Relaxed point defects in HfTi7N8 (Fm-3m)

Each is one defect in a periodic cell, named by the atoms that it adds and removes. Nearby atoms may have rearranged, and its site needn't be the most stable one. Unless it was free, the lattice is the bulk crystal's, which may come from another functional.

Cu in place of one Hf atom (CuHf5N48Ti42), relaxed in r2SCAN:
96
Lattice="8.5538 4.2769 -4.2769 4.2769 -8.5538 -4.2769 -8.5538 4.2769 -4.2769" pbc="T T T"
Ti 2.189 -0.005 -10.743
N 2.141 2.133 -10.698
N 4.279 0 -10.638
Ti -2.189 -2.189 -8.558
N -0.006 -2.177 -8.56
N 8.561 -2.173 -8.559
Ti 2.15 -2.137 -8.563
N 4.278 -2.099 -8.564
N -2.178 -0.014 -8.557
Hf 0 -0.001 -8.555
N 2.178 -0.003 -8.568
N 6.379 0.003 -8.56
Ti 2.147 2.13 -8.566
N 4.281 2.103 -8.561
N 0.005 2.158 -8.562
Ti 0.002 4.22 -8.556
N 2.102 4.283 -8.557
N 0.002 6.361 -8.554
Ti 10.739 -2.184 -8.548
Ti 6.406 -2.133 -8.548
Ti 4.279 0.003 -8.497
Ti -2.185 -4.271 -6.461
N 8.56 -4.283 -6.453
Ti -4.277 -2.185 -6.462
N -4.281 -0.007 -6.451
N 0.001 4.287 -6.455
Ti 0.003 6.465 -6.465
N -0.007 -4.282 -6.45
Ti 2.147 -4.271 -6.41
N 4.275 -4.287 -6.376
Ti 6.404 -4.286 -6.414
Ti 8.551 -2.151 -6.426
N -2.141 -2.144 -6.421
Ti 0.003 -2.149 -6.428
N 2.138 -2.137 -6.414
Ti 4.277 -2.131 -6.408
N 6.415 -2.137 -6.414
Ti -2.147 -0.012 -6.423
N -0.005 -0.008 -6.395
Ti 2.138 0 -6.415
N 4.282 0.008 -6.435
Ti 6.424 0.012 -6.407
N 8.558 0.007 -6.38
N -2.139 2.137 -6.417
Ti 0 2.131 -6.423
N 2.139 2.137 -6.417
Ti 4.274 2.149 -6.403
N 6.418 2.144 -6.41
Ti -4.274 2.151 -6.404
N -4.283 4.283 -6.377
Ti -2.127 4.286 -6.416
Ti 2.129 4.271 -6.421
N 4.284 4.282 -6.381
Ti 6.462 4.271 -6.369
N -2.134 6.42 -6.42
N 2.138 6.42 -6.42
N 4.275 -6.361 -4.276
Hf 0 -4.278 -4.278
N 2.174 -4.283 -4.273
Ti 4.275 -4.22 -4.274
N 4.272 -2.158 -4.269
Ti -2.138 -2.138 -4.277
N -0.004 -2.103 -4.27
Ti 2.13 -2.13 -4.265
Ti 6.415 -2.138 -4.277
Hf -4.277 0.001 -4.276
N -2.102 -0.003 -4.271
Ti -0.002 -0.003 -4.334
N 2.099 0.003 -4.263
Hf 4.277 0.001 -4.276
N 6.455 0.014 -4.273
Ti -2.129 2.133 -4.282
N -0.001 2.099 -4.266
Ti 2.127 2.137 -4.268
Ti -6.462 2.184 -4.283
N -4.284 2.173 -4.272
N 4.283 2.177 -4.271
Ti 6.466 2.189 -4.272
N -6.363 4.275 -4.275
Ti -4.222 4.272 -4.272
N -2.158 4.276 -4.276
Hf 0 4.277 -4.277
N 2.158 4.278 -4.278
Ti 4.222 4.282 -4.282
N 6.363 4.278 -4.278
N -0.002 0 -2.192
Ti 2.138 -4.277 -2.138
Ti 0 -2.092 -2.092
N 2.136 -2.133 -2.133
Ti 2.088 0.005 -2.088
Ti -4.277 2.138 -2.138
N -2.138 2.134 -2.134
Ti -0.003 2.089 -2.089
N 2.134 2.134 -2.134
Ti 4.277 2.138 -2.138
Cu 0 0 0

Cu in place of one Ti atom (CuHf6N48Ti41), relaxed in r2SCAN:
96
Lattice="8.5538 4.2769 -4.2769 4.2769 -8.5538 -4.2769 -8.5538 4.2769 -4.2769" pbc="T T T"
Hf 4.276 0.031 -12.799
N 2.145 -2.133 -10.69
Ti 2.161 0.036 -10.676
Ti 6.399 0.012 -10.686
N 2.07 2.141 -10.692
Ti 2.156 4.248 -10.693
N 4.272 -0.073 -10.648
N 0.003 -2.169 -8.551
N 8.554 -2.168 -8.552
Ti 2.15 -2.126 -8.556
N 4.279 -2.103 -8.559
Ti 6.409 -2.135 -8.56
N -2.173 0 -8.552
Hf -0.001 0.001 -8.552
N 2.172 0.001 -8.552
Ti 4.277 0.017 -8.569
N 6.384 0.001 -8.552
Ti 2.161 2.125 -8.587
Ti 6.399 2.134 -8.563
N 0.001 2.171 -8.557
Hf 4.276 4.248 -8.582
Ti 0.002 4.273 -8.559
N 2.104 4.274 -8.559
N -2.104 -4.271 -8.546
Ti -0.001 -4.269 -8.544
Ti 8.555 -4.269 -8.548
N 10.658 -4.27 -8.548
Ti -2.156 -2.127 -8.539
Ti 10.71 -2.135 -8.523
N 4.272 2.097 -8.479
N 0.003 6.39 -8.55
N -4.285 0.076 -6.456
N 0.003 4.257 -6.452
N 6.412 -6.412 -6.409
N 0.002 -4.277 -6.446
Ti 2.147 -4.285 -6.417
N 4.277 -4.282 -6.38
Ti 6.406 -4.279 -6.403
N 8.555 -4.272 -6.446
Cu -4.112 -2.118 -6.429
N -2.046 -2.139 -6.413
Ti 0.066 -2.14 -6.411
N 2.16 -2.139 -6.413
Ti 4.271 -2.138 -6.414
N 6.39 -2.137 -6.415
Ti 8.498 -2.133 -6.418
Ti -2.155 -0.012 -6.425
N 0.003 -0.001 -6.383
Ti 2.15 0.005 -6.425
N 4.28 0.007 -6.449
Ti 6.409 0.008 -6.416
N 8.554 0.001 -6.383
N -2.142 2.134 -6.416
Ti 0.004 2.149 -6.408
N 2.145 2.139 -6.418
N 6.415 2.144 -6.413
Ti -4.281 2.196 -6.405
Ti 4.279 2.152 -6.356
N -4.279 4.299 -6.376
Ti -2.138 4.272 -6.413
Ti 2.144 4.274 -6.426
N 4.28 4.275 -6.388
Ti 0.002 6.359 -6.426
N 2.138 6.415 -6.419
N 4.269 -6.372 -4.35
Hf 0.001 -4.275 -4.277
N 2.17 -4.275 -4.276
Ti 4.276 -4.29 -4.262
N 4.277 -2.172 -4.27
N 0.002 -2.106 -4.274
Ti 2.148 -2.135 -4.267
Ti 6.406 -2.148 -4.273
N -2.104 -0.005 -4.281
Ti -0.001 -0.007 -4.283
N 2.105 0.001 -4.275
Hf 4.279 0.004 -4.274
N 6.451 0.004 -4.276
Ti -6.413 2.144 -4.276
Ti -2.142 2.128 -4.285
N -0.002 2.102 -4.297
Ti 2.139 2.138 -4.27
N -4.277 2.166 -4.279
N 4.28 2.178 -4.255
Ti 6.42 2.152 -4.271
N -2.172 4.277 -4.276
Hf 0.002 4.276 -4.278
N 2.175 4.278 -4.278
N 0 0.005 -2.164
Ti -0.005 2.131 -2.193
Ti 0.003 -2.134 -2.13
N 2.141 -2.137 -2.133
Ti -2.137 0.002 -2.141
Ti 2.135 0.011 -2.126
Ti -4.273 2.132 -2.141
N -2.136 2.136 -2.138
Ti 4.282 2.133 -2.147

Cu in place of one N atom (CuHf6N47Ti42), relaxed in r2SCAN:
96
Lattice="8.5538 4.2769 -4.2769 4.2769 -8.5538 -4.2769 -8.5538 4.2769 -4.2769" pbc="T T T"
Ti 6.417 -0.176 -10.693
Ti 2.136 -0.009 -10.691
N 4.263 -0.013 -10.651
N 2.087 2.14 -10.692
Ti 4.102 2.143 -10.694
Ti -2.135 -2.141 -8.73
Ti 0.006 -4.27 -8.556
N 2.11 -4.275 -8.55
N 10.662 -4.271 -8.551
N 0.018 -2.173 -8.568
N 8.555 -2.171 -8.555
Ti 2.143 -2.137 -8.562
N 4.28 -2.103 -8.553
N -2.174 0.018 -8.569
N 2.17 0.001 -8.553
Ti 4.282 0.001 -8.552
N 0.002 2.17 -8.554
N 2.108 4.276 -8.557
N 0.005 6.386 -8.55
Hf -4.266 -4.267 -8.539
Ti 6.417 -2.141 -8.543
Hf -0.01 -0.008 -8.543
N 6.379 -0.014 -8.537
Ti 2.136 2.139 -8.543
N 4.262 2.1 -8.538
Ti -0.003 4.278 -8.545
Ti 6.417 2.141 -8.375
N 0.02 -4.293 -6.454
N -4.293 0.018 -6.451
N 2.141 -6.413 -6.414
Ti 2.143 -4.281 -6.408
N 4.28 -4.278 -6.384
Ti 6.421 -4.265 -6.421
N 8.556 -4.275 -6.444
Cu -2.137 -2.137 -6.414
Ti 0.178 -2.14 -6.411
N 2.194 -2.138 -6.414
Ti 4.276 -2.14 -6.412
N 6.418 -2.137 -6.415
Ti 8.559 -2.135 -6.417
N 0.019 0.016 -6.378
Ti 2.143 0.011 -6.414
N 4.28 0.001 -6.449
Ti 6.417 -0.008 -6.41
N 8.555 0.003 -6.381
Ti -2.135 0.178 -6.411
Ti -4.278 2.144 -6.413
Ti 0.011 2.146 -6.416
N 2.141 2.143 -6.412
Ti 4.271 2.144 -6.408
N 6.417 2.137 -6.358
N -2.134 2.195 -6.417
N -4.275 4.281 -6.381
Ti -2.135 4.275 -6.417
N 0.004 4.279 -6.45
Ti 2.145 4.282 -6.415
N 4.281 4.276 -6.384
N -2.135 6.414 -6.417
Ti -0.006 6.411 -6.418
N 2.14 6.361 -6.412
Ti 2.137 -6.408 -4.283
N 4.261 -6.377 -4.292
Hf -0.013 -4.267 -4.285
N 2.17 -4.276 -4.276
Ti 4.284 -4.274 -4.277
N 4.28 -2.167 -4.274
N 0.02 -2.098 -4.258
Ti 2.143 -2.142 -4.27
Ti 6.421 -2.13 -4.286
Hf -4.266 -0.013 -4.284
N -2.098 0.019 -4.258
Ti 0.006 0.005 -4.282
N 2.111 -0.001 -4.276
Hf 4.283 0.007 -4.276
N 6.453 0.003 -4.276
Ti -6.414 2.132 -4.282
Ti -2.136 2.146 -4.269
N 0.002 2.106 -4.278
Ti 2.142 2.142 -4.272
Ti 6.422 2.14 -4.28
N -4.274 2.169 -4.276
N 4.281 2.175 -4.276
N -6.375 4.261 -4.293
Hf 0.006 4.278 -4.281
N 2.176 4.278 -4.277
Ti 4.274 4.271 -4.276
N 0.003 0.002 -2.167
N 2.143 2.143 -2.193
Ti 2.137 -4.268 -2.143
Ti 0.007 -2.137 -2.13
N 2.141 -2.137 -2.138
Ti -2.137 0.007 -2.129
Ti 2.141 -0.006 -2.143
Ti -4.27 2.132 -2.138
Ti -0.001 2.139 -2.141
Ti 4.288 2.142 -2.144
